Relaxed structures from a DFT study of these cases:
- WF6 adsorbed on a full inhibitor layer of bis(dimethylamino)dimethylsilane (bound by SiMe2(NMe2)2 + H* → SiC4H12N* + C2H7N; 2.1 per nm²) on amorphous SiO2 with 4.1 OH per nm²
- the reaction O-H* + WF6 → O-WF5* + HF at a full inhibitor layer of bis(dimethylamino)dimethylsilane (bound by SiMe2(NMe2)2 + H* → SiC4H12N* + C2H7N; 2.1 per nm²) on amorphous SiO2 with 4.1 OH per nm²
- the reaction WF6 → WF5* + F* at a full inhibitor layer of bis(dimethylamino)dimethylsilane (bound by SiMe2(NMe2)2 + H* → SiC4H12N* + C2H7N; 2.1 per nm²) on amorphous SiO2 with 4.1 OH per nm²
- the reaction O-[C4H12NSi]* + WF6 → O-WF5* + [C4H12NSi]F at a full inhibitor layer of bis(dimethylamino)dimethylsilane (bound by SiMe2(NMe2)2 + H* → SiC4H12N* + C2H7N; 2.1 per nm²) on amorphous SiO2 with 4.1 OH per nm²
- WF6 adsorbed on a full inhibitor layer of bis(dimethylamino)dimethylsilane (bound by SiMe2(NMe2)2 + H* → SiC4H12N* + C2H7N; 2.1 per nm²), less one molecule per cell, on amorphous SiO2 with 4.1 OH per nm²
- the reaction O-H* + WF6 → O-WF5* + HF at a full inhibitor layer of bis(dimethylamino)dimethylsilane (bound by SiMe2(NMe2)2 + H* → SiC4H12N* + C2H7N; 2.1 per nm²), less one molecule per cell, on amorphous SiO2 with 4.1 OH per nm²
- the reaction WF6 → WF5* + F* at a full inhibitor layer of bis(dimethylamino)dimethylsilane (bound by SiMe2(NMe2)2 + H* → SiC4H12N* + C2H7N; 2.1 per nm²), less one molecule per cell, on amorphous SiO2 with 4.1 OH per nm²
- the reaction O-[C4H12NSi]* + WF6 → O-WF5* + [C4H12NSi]F at a full inhibitor layer of bis(dimethylamino)dimethylsilane (bound by SiMe2(NMe2)2 + H* → SiC4H12N* + C2H7N; 2.1 per nm²), less one molecule per cell, on amorphous SiO2 with 4.1 OH per nm²

They can include metastable forms and reference structures, such as a clean host or a free molecule. Learned potentials proposed many of the starting structures, and made any amorphous part.

A slab (C12F5H44N3O60Si32W), relaxed in r2SCAN+rVV10 with the first 34 atoms held:
157
Lattice="12.0481 0 0 -0.1842 12.0409 0 0 0 27.5" pbc="T T F"
H 6.495 8.504 6
H 1.397 2.37 6.221
H 5.891 4.253 6.189
H 11.44 11.547 6.235
O 0.269 11.591 6.618
O 0.771 2.226 6.933
O 8.161 3.645 7.092
H 10.633 4.226 7.212
Si 6.606 3.958 7.436
Si 6.571 8.685 7.449
Si 0.771 0.764 7.654
O 7.192 10.182 7.743
H 2.94 4.14 7.884
Si 9.444 3.98 8.027
O 5.941 2.668 8.148
O 7.549 7.546 8.092
O 5.076 8.57 8.086
O 2.237 0.405 8.21
O 6.488 5.182 8.481
O 9.145 0.083 8.704
O 11.695 0.874 8.784
O 9.067 5.368 8.81
O 3.884 10.753 8.875
O 9.703 2.679 8.951
Si 7.654 6.183 8.968
Si 7.948 10.878 9
Si 3.326 0.06 9.347
Si 10.2 1.178 9.301
Si 4.285 9.267 9.312
O 8.806 9.659 9.647
O 2.968 8.441 9.835
O 6.863 11.426 10.101
O 5.329 9.28 10.562
O 2.308 11.819 10.685
Si 3.008 4.3 9.335
O 3.002 5.895 9.478
O 4.471 1.165 9.661
Si 5.36 2.517 9.66
O 4.38 3.748 9.989
O 1.803 3.603 10.17
O 7.291 6.483 10.501
Si 2.846 7.028 10.589
O 6.547 2.633 10.771
O 10.346 1.094 10.906
Si 9.185 9.483 11.218
O 1.407 6.804 11.309
O 10.664 10.031 11.474
O 11.741 3.256 11.576
O 4.132 7.035 11.592
Si 1.306 3.316 11.689
O 9.011 7.971 11.737
Si 7.091 11.501 11.706
O 9.059 3.162 11.785
Si 7.685 7.058 11.945
Si 4.992 8.39 11.92
O 7.948 0.872 12.048
Si 10.467 2.341 11.95
Si 7.612 2.449 11.976
Si 2.004 0.297 12.133
O 8.145 10.352 12.109
O 1.99 1.932 12.229
O 0.304 11.859 12.334
O 6.421 7.924 12.529
O 1.683 4.585 12.665
O 5.841 11.356 12.723
Si 1.139 6.126 12.765
Si 11.419 10.63 12.77
O 8.047 5.85 12.929
O 4.027 9.251 12.885
O 11.664 6.146 13.338
O 0.293 9.4 13.268
O 2.731 11.597 13.251
O 10.764 1.8 13.439
O 7.055 2.814 13.459
O 1.891 7.173 13.772
O 10.335 11.231 13.837
Si 3.369 10.277 13.955
Si 1.113 8.511 14.344
H 7.885 10.255 14.322
H 4.479 4.76 14.429
Si 5.927 11.348 14.378
Si 10.281 0.682 14.501
Si 8.507 5.664 14.47
O 9.23 4.214 14.6
O 8.725 1.038 14.788
Si 7.37 1.914 14.785
O 6.185 0.826 14.919
Si 11.21 6.553 14.874
O 9.61 6.809 14.862
O 2.299 9.467 14.872
O 7.125 10.398 14.896
O 4.54 10.759 14.944
H 4.554 7.654 15.184
O -0.035 7.914 15.329
H 9.815 4.131 15.366
O 7.193 5.855 15.358
C 4.614 4.562 15.498
H 4.944 3.532 15.618
O 11.085 0.739 15.886
H 1.642 0.802 15.884
O 11.574 5.377 15.905
H 3.635 4.656 15.97
O 7.296 2.865 16.103
C 5.077 7.527 16.137
H 10.179 9.609 16.128
Si 5.792 5.82 16.167
H 5.854 8.292 16.187
H 2.324 6.368 16.301
H 1.606 3.248 16.441
H 2.697 11.667 16.358
C 1.95 0.108 16.667
H 4.343 7.716 16.923
H 8.943 10.645 16.858
N 0.737 11.142 16.891
C 9.963 10.265 16.972
Si 11.157 11.683 17.114
H 0.087 2.732 17.158
C 0.938 3.403 17.293
Si 0.388 5.163 17.323
C 1.814 6.358 17.267
F 8.662 4.709 17.386
H 2.088 9.631 17.426
H 1.49 7.378 17.477
H 2.18 0.692 17.572
H 7.932 6.756 17.682
F 9.276 2.569 17.811
C 1.203 10.135 17.829
W 7.526 3.28 17.894
N 6.295 5.398 17.87
H 9.973 9.661 17.883
F 5.676 2.95 18.021
H 2.538 6.081 18.036
H 0.43 9.381 17.995
H 11.215 7.491 18.065
H 1.476 3.107 18.195
H 4.365 4.641 18.375
C 7.145 6.508 18.387
F 7.407 1.555 18.622
H 6.524 7.392 18.551
N 11.483 5.504 18.691
C 11.131 0.435 18.781
C 5.114 5.319 18.769
H 1.481 10.559 18.807
H 11.756 1.32 18.907
H 4.678 6.315 18.883
C 10.997 6.847 18.92
H 10.098 0.716 18.984
H 9.909 6.849 19.058
H 7.589 6.208 19.336
H 11.348 3.547 19.434
H 11.257 11.747 19.537
F 7.665 3.876 19.659
C 11.065 4.562 19.707
H 9.977 4.576 19.831
H 5.432 4.965 19.75
H 11.446 7.306 19.813
H 11.515 4.797 20.681

A slab (C12H45N3O60Si32), relaxed in r2SCAN+rVV10 with the first 34 atoms held:
152
Lattice="12.0481 0 0 -0.1842 12.0409 0 0 0 27.5" pbc="T T F"
H 6.495 8.504 6
H 1.397 2.37 6.221
H 5.891 4.253 6.189
H 11.44 11.547 6.235
O 0.269 11.591 6.618
O 0.771 2.226 6.933
O 8.161 3.645 7.092
H 10.633 4.226 7.212
Si 6.606 3.958 7.436
Si 6.571 8.685 7.449
Si 0.771 0.764 7.654
O 7.192 10.182 7.743
H 2.94 4.14 7.884
Si 9.444 3.98 8.027
O 5.941 2.668 8.148
O 7.549 7.546 8.092
O 5.076 8.57 8.086
O 2.237 0.405 8.21
O 6.488 5.182 8.481
O 9.145 0.083 8.704
O 11.695 0.874 8.784
O 9.067 5.368 8.81
O 3.884 10.753 8.875
O 9.703 2.679 8.951
Si 7.654 6.183 8.968
Si 7.948 10.878 9
Si 3.326 0.06 9.347
Si 10.2 1.178 9.301
Si 4.285 9.267 9.312
O 8.806 9.659 9.647
O 2.968 8.441 9.835
O 6.863 11.426 10.101
O 5.329 9.28 10.562
O 2.308 11.819 10.685
Si 3.001 4.302 9.332
O 3.001 5.897 9.479
O 4.472 1.164 9.663
Si 5.359 2.521 9.666
O 4.368 3.746 9.987
O 1.784 3.611 10.154
O 7.316 6.465 10.519
Si 2.844 7.028 10.59
O 6.526 2.653 10.798
O 10.364 1.11 10.899
Si 9.195 9.487 11.216
O 1.416 6.791 11.327
O 10.679 10.032 11.456
O 11.741 3.277 11.605
O 4.134 7.045 11.592
Si 1.309 3.322 11.679
O 9.018 7.977 11.736
Si 7.106 11.503 11.707
O 9.049 3.181 11.793
Si 10.458 2.357 11.941
Si 4.987 8.403 11.921
O 7.981 0.875 11.97
Si 7.612 2.439 11.986
Si 7.688 7.075 11.961
Si 2.015 0.307 12.127
O 8.166 10.361 12.113
O 1.998 1.937 12.205
O 0.32 11.858 12.33
O 6.417 7.946 12.522
O 1.737 4.569 12.659
Si 11.473 10.594 12.742
Si 1.194 6.105 12.791
O 5.881 11.379 12.761
O 4.02 9.271 12.882
O 8.028 5.931 13.027
O 0.386 9.362 13.162
O 2.754 11.63 13.252
O 10.727 1.764 13.409
O 11.745 6.093 13.418
O 7.076 2.713 13.495
H 4.793 5.826 13.655
O 1.971 7.167 13.77
O 10.441 11.158 13.877
Si 3.371 10.301 13.955
H 5.169 4.154 14.059
Si 1.171 8.505 14.292
Si 10.273 0.619 14.448
H 7.906 10.253 14.442
Si 5.938 11.317 14.419
C 4.779 5.091 14.462
Si 8.554 5.765 14.555
O 8.685 0.818 14.657
O 9.269 4.331 14.734
H 3.73 4.938 14.732
Si 7.41 1.806 14.832
H 2.587 1.64 14.945
Si 11.296 6.571 14.933
O 9.709 6.873 14.88
O 2.283 9.517 14.876
O 7.082 10.305 14.935
O 6.174 0.779 15.015
H 0.887 2.144 14.966
O 4.533 10.748 14.962
O 0.03 7.968 15.295
H 8.856 3.755 15.406
C 1.767 1.98 15.588
O 7.322 6.006 15.563
O 10.997 0.85 15.844
Si 5.749 5.699 15.912
H 5.053 8.048 15.908
H 2.058 2.954 16.004
O 11.758 5.486 16.028
O 7.643 2.737 16.119
H 4.42 3.094 16.214
H 6.938 3.419 16.463
N 1.493 0.991 16.612
H 0.374 10.117 16.644
C 5.05 7.245 16.651
H 3.51 0.427 16.793
H 4.021 7.108 16.988
Si 11.983 0.444 17.086
N 5.852 4.376 17.083
C 4.756 3.415 17.199
H 1.775 7.003 17.232
H 10.807 10.246 17.341
C 2.646 0.662 17.425
C 11.821 10.653 17.376
H 5.644 7.594 17.498
H 9.625 4.018 17.632
H 5.106 2.528 17.735
H 0.834 3.182 17.748
H 3.899 3.824 17.747
Si 11.673 5.386 17.678
H 9.26 5.729 17.839
H 1.903 4.567 17.968
H 2.26 11.822 18.04
H 2.932 1.482 18.1
C 9.938 4.928 18.148
H 1.386 8.493 18.078
C 0.917 4.164 18.211
C 1.361 7.403 18.16
H 7.127 5.509 18.319
N 0.002 6.927 18.346
H 10.902 2.237 18.449
C 6.355 4.746 18.408
H 0.174 10.429 18.367
C 11.242 1.216 18.615
H 10.376 0.625 18.93
H 6.798 3.874 18.898
H 5.552 5.132 19.048
H 2.027 7.109 18.988
H 9.812 4.765 19.22
H 0.876 4.031 19.296
H 11.953 1.229 19.445
C 11.429 7.457 19.54
H 11.407 8.552 19.506
H 10.399 7.111 19.623
H -0.086 7.167 20.46

A slab (C12F6H45N3O60Si32W), relaxed in r2SCAN+rVV10 with the first 34 atoms held:
159
Lattice="12.0481 0 0 -0.1842 12.0409 0 0 0 27.5" pbc="T T F"
H 6.495 8.504 6
H 1.397 2.37 6.221
H 5.891 4.253 6.189
H 11.44 11.547 6.235
O 0.269 11.591 6.618
O 0.771 2.226 6.933
O 8.161 3.645 7.092
H 10.633 4.226 7.212
Si 6.606 3.958 7.436
Si 6.571 8.685 7.449
Si 0.771 0.764 7.654
O 7.192 10.182 7.743
H 2.94 4.14 7.884
Si 9.444 3.98 8.027
O 5.941 2.668 8.148
O 7.549 7.546 8.092
O 5.076 8.57 8.086
O 2.237 0.405 8.21
O 6.488 5.182 8.481
O 9.145 0.083 8.704
O 11.695 0.874 8.784
O 9.067 5.368 8.81
O 3.884 10.753 8.875
O 9.703 2.679 8.951
Si 7.654 6.183 8.968
Si 7.948 10.878 9
Si 3.326 0.06 9.347
Si 10.2 1.178 9.301
Si 4.285 9.267 9.312
O 8.806 9.659 9.647
O 2.968 8.441 9.835
O 6.863 11.426 10.101
O 5.329 9.28 10.562
O 2.308 11.819 10.685
Si 2.998 4.308 9.339
O 2.981 5.902 9.504
O 4.472 1.166 9.664
Si 5.363 2.521 9.67
O 4.37 3.748 9.987
O 1.779 3.63 10.171
O 7.301 6.469 10.516
Si 2.825 7.038 10.611
O 6.528 2.645 10.814
O 10.364 1.101 10.899
Si 9.208 9.478 11.209
O 1.407 6.807 11.377
O 10.706 10.008 11.398
O 11.748 3.257 11.635
O 4.122 7.056 11.606
Si 1.313 3.336 11.697
O 9.022 7.964 11.729
Si 7.127 11.489 11.707
O 9.066 3.168 11.803
Si 4.981 8.413 11.921
O 7.991 0.862 11.991
Si 10.468 2.327 11.964
Si 7.629 2.428 11.994
Si 7.678 7.085 11.952
Si 2.025 0.332 12.119
O 8.18 10.348 12.096
O 2.038 1.961 12.202
O 0.32 11.907 12.295
O 6.412 7.956 12.526
O 1.717 4.585 12.69
Si 11.5 10.608 12.668
Si 1.176 6.12 12.846
O 5.893 11.371 12.759
O 4.015 9.285 12.878
O 7.986 5.922 13.019
O 0.496 9.417 13.032
O 2.772 11.663 13.244
O 10.72 1.733 13.432
O 7.129 2.703 13.518
H 4.853 5.854 13.506
O 11.739 6.086 13.521
O 1.943 7.193 13.823
O 10.443 11.117 13.788
H 5.377 4.211 13.876
Si 3.374 10.328 13.943
Si 1.165 8.583 14.246
C 4.874 5.09 14.283
Si 5.932 11.349 14.403
Si 10.322 0.54 14.46
H 3.835 4.823 14.492
Si 8.524 5.828 14.542
H 1.191 2.129 14.618
O 8.75 0.815 14.745
O 9.237 4.425 14.843
O 9.642 6.975 14.819
F 7.101 10.391 14.84
Si 7.477 1.8 14.857
O 2.282 9.563 14.87
O 4.551 10.751 14.949
O 6.229 0.779 15.03
Si 11.235 6.725 14.962
O -0.074 8.164 15.183
H 2.329 3.191 15.458
H 8.796 3.813 15.473
C 1.367 2.676 15.555
H 0.589 3.438 15.647
O 7.275 6.18 15.553
H 2.138 0.03 15.784
O 11.173 0.601 15.795
Si 5.678 5.723 15.814
H 4.583 3.012 15.949
H 5.017 8.093 15.859
O 7.663 2.768 16.127
O 11.623 5.844 16.249
H 3.354 1.192 16.312
H 6.947 3.455 16.426
H 7.672 7.536 16.351
C 4.854 7.228 16.51
C 2.388 0.754 16.575
H 3.774 7.074 16.577
N 1.373 1.793 16.716
O 7.87 8.345 16.899
C 4.784 3.334 16.969
H 10.702 3.415 16.993
N 5.799 4.398 16.965
F 9.005 10.768 16.995
Si 11.845 1.229 17.167
H 2.395 5.319 17.259
H 3.845 3.643 17.437
H 1.581 8.189 17.415
H 2.513 0.203 17.507
H 5.173 2.471 17.517
H 9.415 5.578 17.456
H 5.215 7.495 17.506
F 6.453 10.501 17.568
C 10.756 2.61 17.73
Si 0.166 6.144 17.779
H -0.096 8.612 17.788
H 9.741 2.23 17.875
H 1.445 3.995 17.946
C 1.657 5.064 18.026
C 0.708 7.911 18.011
H 0.169 11.003 17.988
W 8.021 9.667 18.107
C 6.173 4.777 18.333
H 6.891 5.597 18.319
C 11.811 11.918 18.424
C 9.553 5.625 18.537
H 11.098 3.051 18.668
H 6.638 3.927 18.84
F 9.603 8.989 18.807
H 10.83 11.681 18.841
H 5.299 5.092 18.914
N 10.949 5.752 18.865
H 8.965 6.469 18.928
H 9.136 4.703 18.963
H 2.125 5.253 18.996
H 0.975 8.046 19.064
H 0.596 0.177 19.251
F 7.06 8.685 19.365
F 8.144 10.994 19.414
C 11.185 5.832 20.291
H 0.205 5.906 20.506
H 10.691 6.706 20.739
H 10.808 4.935 20.802

A slab (C12H45N3O60Si32), relaxed in r2SCAN+rVV10 with the first 34 atoms held:
152
Lattice="12.0481 0 0 -0.1842 12.0409 0 0 0 27.5" pbc="T T F"
H 6.495 8.504 6
H 1.397 2.37 6.221
H 5.891 4.253 6.189
H 11.44 11.547 6.235
O 0.269 11.591 6.618
O 0.771 2.226 6.933
O 8.161 3.645 7.092
H 10.633 4.226 7.212
Si 6.606 3.958 7.436
Si 6.571 8.685 7.449
Si 0.771 0.764 7.654
O 7.192 10.182 7.743
H 2.94 4.14 7.884
Si 9.444 3.98 8.027
O 5.941 2.668 8.148
O 7.549 7.546 8.092
O 5.076 8.57 8.086
O 2.237 0.405 8.21
O 6.488 5.182 8.481
O 9.145 0.083 8.704
O 11.695 0.874 8.784
O 9.067 5.368 8.81
O 3.884 10.753 8.875
O 9.703 2.679 8.951
Si 7.654 6.183 8.968
Si 7.948 10.878 9
Si 3.326 0.06 9.347
Si 10.2 1.178 9.301
Si 4.285 9.267 9.312
O 8.806 9.659 9.647
O 2.968 8.441 9.835
O 6.863 11.426 10.101
O 5.329 9.28 10.562
O 2.308 11.819 10.685
Si 3.006 4.294 9.334
O 3.003 5.89 9.478
O 4.472 1.163 9.662
Si 5.364 2.516 9.667
O 4.377 3.744 9.989
O 1.796 3.595 10.161
O 7.298 6.469 10.512
Si 2.85 7.026 10.583
O 6.534 2.635 10.798
O 10.36 1.103 10.901
Si 9.19 9.47 11.213
O 1.416 6.799 11.311
O 10.681 9.997 11.451
O 11.736 3.273 11.594
O 4.135 7.04 11.589
Si 1.304 3.313 11.682
O 9.006 7.961 11.735
Si 7.103 11.494 11.708
O 9.049 3.166 11.805
Si 10.461 2.347 11.947
Si 4.98 8.403 11.919
O 7.979 0.861 12.001
Si 7.61 2.429 11.997
Si 7.667 7.07 11.957
Si 2.007 0.295 12.131
O 8.162 10.348 12.109
O 1.978 1.927 12.226
O 0.317 11.827 12.322
O 6.41 7.954 12.526
O 1.721 4.573 12.654
Si 11.455 10.577 12.741
Si 1.182 6.112 12.767
O 5.87 11.361 12.751
O 4.006 9.265 12.876
O 7.976 5.91 13.014
O 0.345 9.345 13.211
O 2.738 11.619 13.265
O 10.758 1.761 13.415
O 11.723 6.123 13.366
O 7.064 2.714 13.499
H 4.783 5.976 13.831
O 1.955 7.154 13.769
O 10.399 11.158 13.841
Si 3.366 10.289 13.958
H 5.07 4.285 14.229
Si 1.158 8.486 14.317
H 7.873 10.189 14.344
Si 5.938 11.31 14.408
Si 10.296 0.618 14.453
Si 8.536 5.751 14.528
C 4.737 5.243 14.639
O 8.724 0.873 14.717
O 9.252 4.311 14.665
Si 7.411 1.822 14.843
O 9.675 6.889 14.808
H 3.687 5.149 14.921
Si 11.251 6.563 14.886
O 2.283 9.495 14.88
O 7.103 10.31 14.909
O 6.197 0.765 15.007
O 4.535 10.739 14.958
H 1.995 3.593 15.294
O 0.033 7.914 15.331
H 8.958 3.79 15.431
O 7.358 5.978 15.591
H 0.57 2.642 15.738
O 11.121 0.761 15.819
O 11.571 5.428 15.963
O 7.597 2.75 16.137
C 1.367 3.277 16.132
Si 5.799 5.783 16.053
H 5.352 8.185 16.076
H 1.299 12.03 16.09
H 4.233 3.365 16.495
H 6.901 3.433 16.464
H 2.435 6.362 16.5
H 10.784 9.819 16.631
H 1.974 2.659 16.796
C 5.317 7.394 16.831
H 9.144 10.447 16.813
Si 0.615 4.743 16.976
C 1.498 11.815 17.141
N 5.9 4.441 17.194
C 10.15 10.465 17.244
H 1.691 10.737 17.244
H 4.321 7.389 17.271
Si 11.012 0.157 17.357
H 2.606 0.298 17.417
C 4.758 3.56 17.429
C 1.875 6.058 17.388
H 6.038 7.668 17.606
H 5.111 2.601 17.823
H 1.381 6.949 17.784
H 8.886 1.221 17.919
N 0.577 0.227 17.968
H 4.045 3.981 18.148
H 10.209 5.633 18.079
H 2.595 5.715 18.136
H 7.492 5.356 18.222
H 10.085 10.014 18.239
C 9.891 1.25 18.349
H 10.249 2.281 18.293
N 11.761 4.255 18.363
C 6.644 4.701 18.429
H 7.035 3.761 18.831
C 10.708 5.1 18.89
H 1.141 2.844 18.972
H 6.015 5.172 19.194
H 9.814 0.952 19.396
C 0.41 3.528 19.407
H 9.956 4.488 19.405
C 0.632 12.011 19.372
H 11.079 5.843 19.615
H 0.788 10.941 19.587
H 1.715 0.501 19.712
H 12.027 0.318 19.979
H 11.752 2.918 19.982
H 0.925 4.194 20.119

A slab (C12F6H45N3O60Si32W), relaxed in r2SCAN+rVV10 with the first 34 atoms held:
159
Lattice="12.0481 0 0 -0.1842 12.0409 0 0 0 27.5" pbc="T T F"
H 6.495 8.504 6
H 1.397 2.37 6.221
H 5.891 4.253 6.189
H 11.44 11.547 6.235
O 0.269 11.591 6.618
O 0.771 2.226 6.933
O 8.161 3.645 7.092
H 10.633 4.226 7.212
Si 6.606 3.958 7.436
Si 6.571 8.685 7.449
Si 0.771 0.764 7.654
O 7.192 10.182 7.743
H 2.94 4.14 7.884
Si 9.444 3.98 8.027
O 5.941 2.668 8.148
O 7.549 7.546 8.092
O 5.076 8.57 8.086
O 2.237 0.405 8.21
O 6.488 5.182 8.481
O 9.145 0.083 8.704
O 11.695 0.874 8.784
O 9.067 5.368 8.81
O 3.884 10.753 8.875
O 9.703 2.679 8.951
Si 7.654 6.183 8.968
Si 7.948 10.878 9
Si 3.326 0.06 9.347
Si 10.2 1.178 9.301
Si 4.285 9.267 9.312
O 8.806 9.659 9.647
O 2.968 8.441 9.835
O 6.863 11.426 10.101
O 5.329 9.28 10.562
O 2.308 11.819 10.685
Si 3.002 4.302 9.341
O 2.974 5.896 9.513
O 4.472 1.168 9.666
Si 5.367 2.522 9.669
O 4.377 3.751 9.986
O 1.796 3.6 10.174
O 7.271 6.483 10.497
Si 2.828 7.038 10.616
O 6.549 2.66 10.791
O 10.398 1.111 10.901
Si 9.196 9.476 11.212
O 1.412 6.789 11.391
O 10.697 9.982 11.442
O 4.119 7.065 11.615
Si 1.332 3.317 11.704
O 11.766 3.275 11.654
O 9.003 7.962 11.714
Si 7.122 11.511 11.706
O 9.097 3.168 11.816
O 8.022 0.875 11.933
Si 7.66 7.079 11.933
Si 4.986 8.418 11.928
Si 10.496 2.328 11.978
Si 7.648 2.437 11.97
Si 2.02 0.303 12.13
O 8.175 10.36 12.108
O 2.009 1.93 12.228
O 0.331 11.831 12.314
O 6.416 7.96 12.524
O 1.778 4.56 12.688
Si 11.494 10.559 12.718
O 5.9 11.434 12.767
Si 1.24 6.09 12.861
O 4.046 9.303 12.894
O 7.975 5.887 12.951
O 0.42 9.335 13.15
O 2.76 11.644 13.257
O 10.782 1.721 13.447
O 7.125 2.702 13.482
O 11.83 6.001 13.603
H 4.852 5.855 13.698
O 2.01 7.176 13.812
O 10.455 11.108 13.845
H 5.448 4.226 13.983
Si 3.4 10.334 13.965
Si 1.217 8.525 14.305
C 4.919 5.061 14.445
Si 5.959 11.357 14.427
Si 10.316 0.556 14.471
Si 8.553 5.851 14.463
H 7.916 10.255 14.471
O 8.721 0.775 14.629
O 9.653 7.069 14.609
O 9.403 4.503 14.712
H 3.901 4.742 14.663
Si 7.488 1.815 14.823
Si 11.188 6.724 14.923
O 2.321 9.535 14.881
O 7.058 10.281 14.905
H 2.236 2.318 14.952
O 4.545 10.813 14.971
O 6.243 0.806 15.052
O 0.052 8.014 15.313
H 9.039 3.868 15.361
O 7.369 6.09 15.507
H 1.781 5.116 15.593
O 11.026 0.645 15.901
H 1.427 1.105 15.936
Si 5.828 5.701 15.925
H 5.042 8.012 15.897
C 2.167 1.906 15.964
O 7.815 2.787 16.052
H 3.135 1.472 16.215
H 4.714 3.029 16.219
H 0.683 10.968 16.182
H 7.154 3.499 16.438
O 11.194 5.906 16.372
H 9.772 9.88 16.478
C 2.053 4.949 16.637
H 3.127 5.1 16.72
C 5.118 7.241 16.67
H 8.365 10.864 16.884
F -0.029 3.18 16.996
Si 1.578 3.221 17.139
N 6.059 4.392 17.09
H 4.127 7.103 17.104
C 5.103 3.288 17.203
H 1.571 5.725 17.232
C 9.375 10.599 17.201
C 0.81 10.706 17.232
Si 10.689 0.023 17.411
H 5.783 7.635 17.442
H 0.572 9.64 17.352
F 9.182 7.149 17.48
H 1.873 10.84 17.474
H 5.61 2.404 17.603
F 9.481 4.524 17.825
H 4.265 3.524 17.863
H 9.14 1.83 17.956
W 10.524 6.024 18.082
N -0.024 11.559 18.058
H 9.288 10.071 18.156
H 7.212 5.658 18.325
C 6.537 4.809 18.414
H 2.188 0.86 18.505
C 9.928 1.308 18.504
F 11.579 7.507 18.452
N 2.13 2.944 18.729
H 10.664 2.051 18.815
H 7.082 3.99 18.891
F 11.806 5.009 18.932
H 5.7 5.095 19.063
C 2.452 1.625 19.233
H 2.263 4.971 19.283
H 9.478 0.856 19.391
H 3.523 1.547 19.469
C 0.003 11.14 19.45
H 11.644 10.128 19.594
C 2.393 3.977 19.708
F 9.697 6.247 19.738
H 1.034 11.129 19.82
H 3.425 3.896 20.079
H 11.484 11.835 20.072
H 1.895 1.409 20.153
H 1.724 3.896 20.573

A slab (C8F5H33N2O60Si31W), relaxed in r2SCAN+rVV10 with the first 34 atoms held:
140
Lattice="12.0481 0 0 -0.1842 12.0409 0 0 0 27.5" pbc="T T F"
H 6.495 8.504 6
H 1.397 2.37 6.221
H 5.891 4.253 6.189
H 11.44 11.547 6.235
O 0.269 11.591 6.618
O 0.771 2.226 6.933
O 8.161 3.645 7.092
H 10.633 4.226 7.212
Si 6.606 3.958 7.436
Si 6.571 8.685 7.449
Si 0.771 0.764 7.654
O 7.192 10.182 7.743
H 2.94 4.14 7.884
Si 9.444 3.98 8.027
O 5.941 2.668 8.148
O 7.549 7.546 8.092
O 5.076 8.57 8.086
O 2.237 0.405 8.21
O 6.488 5.182 8.481
O 9.145 0.083 8.704
O 11.695 0.874 8.784
O 9.067 5.368 8.81
O 3.884 10.753 8.875
O 9.703 2.679 8.951
Si 7.654 6.183 8.968
Si 7.948 10.878 9
Si 3.326 0.06 9.347
Si 10.2 1.178 9.301
Si 4.285 9.267 9.312
O 8.806 9.659 9.647
O 2.968 8.441 9.835
O 6.863 11.426 10.101
O 5.329 9.28 10.562
O 2.308 11.819 10.685
Si 3.008 4.295 9.333
O 3.018 5.892 9.464
O 4.473 1.162 9.661
Si 5.364 2.515 9.666
O 4.374 3.74 9.99
O 1.793 3.612 10.165
O 7.304 6.465 10.515
Si 2.856 7.022 10.572
O 6.534 2.637 10.794
O 10.353 1.098 10.902
Si 9.188 9.475 11.216
O 1.414 6.797 11.282
O 10.675 10.011 11.46
O 11.73 3.263 11.584
O 4.135 7.038 11.584
Si 1.296 3.314 11.682
O 9.007 7.965 11.739
Si 7.098 11.493 11.709
O 9.047 3.168 11.803
Si 10.454 2.342 11.948
Si 4.979 8.401 11.919
O 7.969 0.862 12.002
Si 7.607 2.43 11.996
Si 7.671 7.068 11.96
Si 2.009 0.299 12.132
O 8.159 10.349 12.109
O 1.982 1.932 12.218
O 0.316 11.839 12.326
O 6.409 7.947 12.524
O 1.683 4.581 12.657
Si 1.164 6.123 12.737
O 5.864 11.351 12.748
Si 11.442 10.6 12.751
O 3.996 9.258 12.873
O 7.993 5.91 13.02
O 0.321 9.36 13.228
O 11.678 6.165 13.296
O 2.74 11.617 13.261
O 10.738 1.779 13.425
O 7.067 2.727 13.495
H 4.741 5.795 13.67
O 1.928 7.159 13.745
O 10.389 11.186 13.849
Si 3.366 10.288 13.957
H 5.133 4.139 14.126
Si 1.158 8.495 14.309
H 7.916 10.264 14.406
Si 5.935 11.307 14.407
Si 10.278 0.643 14.476
C 4.72 5.081 14.496
Si 8.465 5.786 14.568
O 8.698 0.879 14.713
Si 7.384 1.826 14.844
O 9.197 4.378 14.838
H 3.671 4.923 14.755
Si 11.209 6.622 14.795
O 9.638 6.91 14.832
O 2.28 9.495 14.878
O 7.103 10.319 14.918
O 6.168 0.771 14.984
O 4.538 10.722 14.956
O 0.026 7.9 15.316
H 8.746 3.789 15.484
O 7.231 6.082 15.545
F 1.045 3.197 15.629
O 11.076 0.795 15.848
O 11.645 5.419 15.833
H 1.508 0.283 15.914
Si 5.669 5.739 15.938
H 4.923 8.07 15.932
O 7.541 2.771 16.126
H 11.06 9.822 16.359
H 4.128 3.344 16.525
H 6.795 3.446 16.469
F 2.054 5.34 16.725
C 4.941 7.269 16.676
H 9.407 10.261 16.793
C 1.835 0.203 16.952
W 0.505 4.331 16.983
H 3.917 7.102 17.015
H 2.562 1.007 17.13
N 5.846 4.422 17.115
C 10.455 10.338 17.104
H 2.177 11.287 17.078
Si 11.14 0.076 17.343
F 11.051 3.325 17.316
C 4.66 3.616 17.437
H 5.534 7.63 17.518
N 0.707 0.337 17.852
H 4.972 2.694 17.936
H 9.035 1.135 17.992
H 10.554 9.786 18.044
H 3.97 4.15 18.097
H 7.456 5.379 18.085
F 1.493 3.283 18.16
C 6.584 4.774 18.337
F 0.094 5.405 18.434
C 9.939 0.846 18.537
H 6.931 3.862 18.83
H 10.329 1.739 19.023
H 5.957 5.332 19.041
C 1.092 0.244 19.244
H 9.641 0.131 19.307
H 1.824 1.023 19.49
H 1.361 11.312 19.487
H 0.226 0.383 19.894
